Relaxed crystal structures

Ba2YCu2CoO7 (Pmmm), relaxed in r2SCAN:
{"group": "Pmmm", "cell": {"a": 3.843, "b": 3.868, "c": 11.68}, "sites": [["Ba", "2q", 0, 0, 0.3133], ["Y", "1a", 0, 0, 0], ["Cu", "2t", 0.5, 0.5, 0.136], ["Co", "1h", 0.5, 0.5, 0.5], ["O", "1d", 0.5, 0, 0.5], ["O", "2r", 0, 0.5, 0.1227], ["O", "2s", 0.5, 0, 0.1225], ["O", "2t", 0.5, 0.5, 0.3484]]}

BaYCuCoO5 (P4/nmm), relaxed in r2SCAN:
{"group": "P4/nmm", "origin": 2, "cell": {"a": 5.475, "c": 7.514}, "sites": [["Ba", "2a", 0.75, 0.25, 0], ["Y", "2b", 0.75, 0.25, 0.5], ["Co", "2c", 0.25, 0.25, 0.2504], ["Cu", "2c", 0.25, 0.25, 0.7135], ["O", "2c", 0.25, 0.25, 0.0122], ["O", "8j", 0.002, 0.002, 0.3124]]}

CuCo2O4 (Imma), relaxed in r2SCAN:
{"group": "Imma", "cell": {"a": 5.718, "b": 5.742, "c": 8.188}, "sites": [["Cu", "4a", 0, 0, 0], ["Co", "4d", 0.25, 0.25, 0.75], ["Co", "4e", 0, 0.25, 0.3786], ["O", "8h", 0, -0.0281, 0.2455], ["O", "8i", 0.2351, 0.25, -0.018]]}

CuCoO3 (R-3), relaxed in r2SCAN:
{"group": "R-3", "cell": {"a": 4.834, "c": 13.254}, "sites": [["Cu", "6c", 0, 0, 0.1442], ["Co", "6c", 0, 0, 0.3431], ["O", "18f", 0.0149, 0.3118, 0.2542]]}

Cu3Co3O8 (Imm2), relaxed in r2SCAN:
{"group": "Imm2", "cell": {"a": 5.696, "b": 5.76, "c": 8.178}, "sites": [["Cu", "4d", 0, 0.248, 0], ["Cu", "2b", 0, 0.5, 0.6208], ["Co", "2a", 0, 0, 0.381], ["Co", "4c", 0.2484, 0, 0.7508], ["O", "4d", 0, 0.2771, 0.2472], ["O", "4d", 0, 0.2191, 0.7561], ["O", "4c", 0.2321, 0, 0.9798], ["O", "4c", 0.2658, 0, 0.5178]]}

Cu3Co3O8 (C2221), relaxed in r2SCAN:
{"group": "C222_1", "cell": {"a": 8.112, "b": 8.179, "c": 8.071}, "sites": [["Cu", "8c", 0.3724, 0.627, 0.6243], ["Cu", "4b", 0, 0.2481, 0.25], ["Co", "4a", 0.7526, 0, 0], ["Co", "8c", 0.3762, 0.8789, 0.8759], ["O", "8c", 0.6117, 0.1258, 0.1386], ["O", "8c", 0.8802, 0.1442, 0.8725], ["O", "8c", 0.1304, 0.3913, 0.3915], ["O", "8c", 0.1451, 0.1146, 0.1188]]}

Cu3Co3O8 (P-4m2), relaxed in r2SCAN:
{"group": "P-4m2", "cell": {"a": 5.772, "c": 8.037}, "sites": [["Cu", "4j", 0.2523, 0, 0.3714], ["Cu", "1a", 0, 0, 0], ["Cu", "1c", 0.5, 0.5, 0.5], ["Co", "2g", 0, 0.5, 0.2507], ["Co", "4k", 0.2494, 0.5, 0.8789], ["O", "4j", 0.2333, 0, 0.6199], ["O", "4j", 0.2864, 0, 0.1225], ["O", "4k", 0.2322, 0.5, 0.6458], ["O", "4k", 0.2791, 0.5, 0.1144]]}

Cu3Co3O8 (Pmm2), relaxed in r2SCAN:
{"group": "Pmm2", "cell": {"a": 5.794, "b": 5.809, "c": 7.951}, "sites": [["Cu", "2e", 0.2498, 0, 0.371], ["Cu", "2g", 0, 0.2484, 0.6268], ["Cu", "1a", 0, 0, -0.0054], ["Cu", "1c", 0.5, 0, 0.7558], ["Co", "1d", 0.5, 0.5, 0.5012], ["Co", "1b", 0, 0.5, 0.2444], ["Co", "2f", 0.2513, 0.5, 0.8763], ["Co", "2h", 0.5, 0.2497, 0.1205], ["O", "2e", 0.2284, 0, 0.6206], ["O", "2g", 0, 0.2316, 0.3751], ["O", "2e", 0.2891, 0, 0.1192], ["O", "2g", 0, 0.2894, 0.8761], ["O", "2f", 0.2358, 0.5, 0.637], ["O", "2h", 0.5, 0.2347, 0.36], ["O", "2f", 0.2806, 0.5, 0.1133], ["O", "2h", 0.5, 0.2857, 0.8852]]}

Cu3Co3O8 (P-4m2), relaxed in r2SCAN+U:
{"group": "P-4m2", "cell": {"a": 5.778, "c": 8.108}, "sites": [["Cu", "4j", 0.2515, 0, 0.3712], ["Cu", "1a", 0, 0, 0], ["Cu", "1c", 0.5, 0.5, 0.5], ["Co", "2g", 0, 0.5, 0.2453], ["Co", "4k", 0.2505, 0.5, 0.879], ["O", "4j", 0.2287, 0, 0.6157], ["O", "4j", 0.2839, 0, 0.1248], ["O", "4k", 0.2327, 0.5, 0.6448], ["O", "4k", 0.2812, 0.5, 0.112]]}
